Relaxed surfaces of Ba2Ni5Ge4 (C2/m)

Miller indices refer to the conventional cell with roughly a = 12.5 Å, b = 4.0 Å, c = 9.6 Å, beta = 118.4°. A slab's termination, or an adsorbate's site, needn't be the most stable one. Unless it was free, the lattice is the bulk crystal's, which may come from another functional.

A (001) slab (4 Ba, 8 Ge and 10 Ni atoms), relaxed in r2SCAN+rVV10:
22
Lattice="3.9978 0 0 -1.9989 6.2003 0 0 0 30.1395" pbc="T T F"
Ba 0 2.446 8.014
Ge 1.999 5.186 8.343
Ni 0 5.795 9.243
Ni 1.999 3.829 10.277
Ge 1.999 1.559 10.461
Ni 0 0.016 10.862
Ge 0 4.679 11.308
Ni 0 2.383 11.532
Ni 1.999 0.474 12.506
Ge 0 0.998 13.444
Ba 1.999 3.832 13.868
Ba 1.999 0.749 16.272
Ge 0 3.583 16.695
Ni 1.999 4.107 17.634
Ni 0 2.198 18.608
Ge 1.999 6.102 18.832
Ni 0 4.565 19.278
Ge 1.999 3.022 19.678
Ni 1.999 0.752 19.863
Ni 1.999 4.986 20.896
Ge 0 5.596 21.796
Ba 0 2.135 22.126
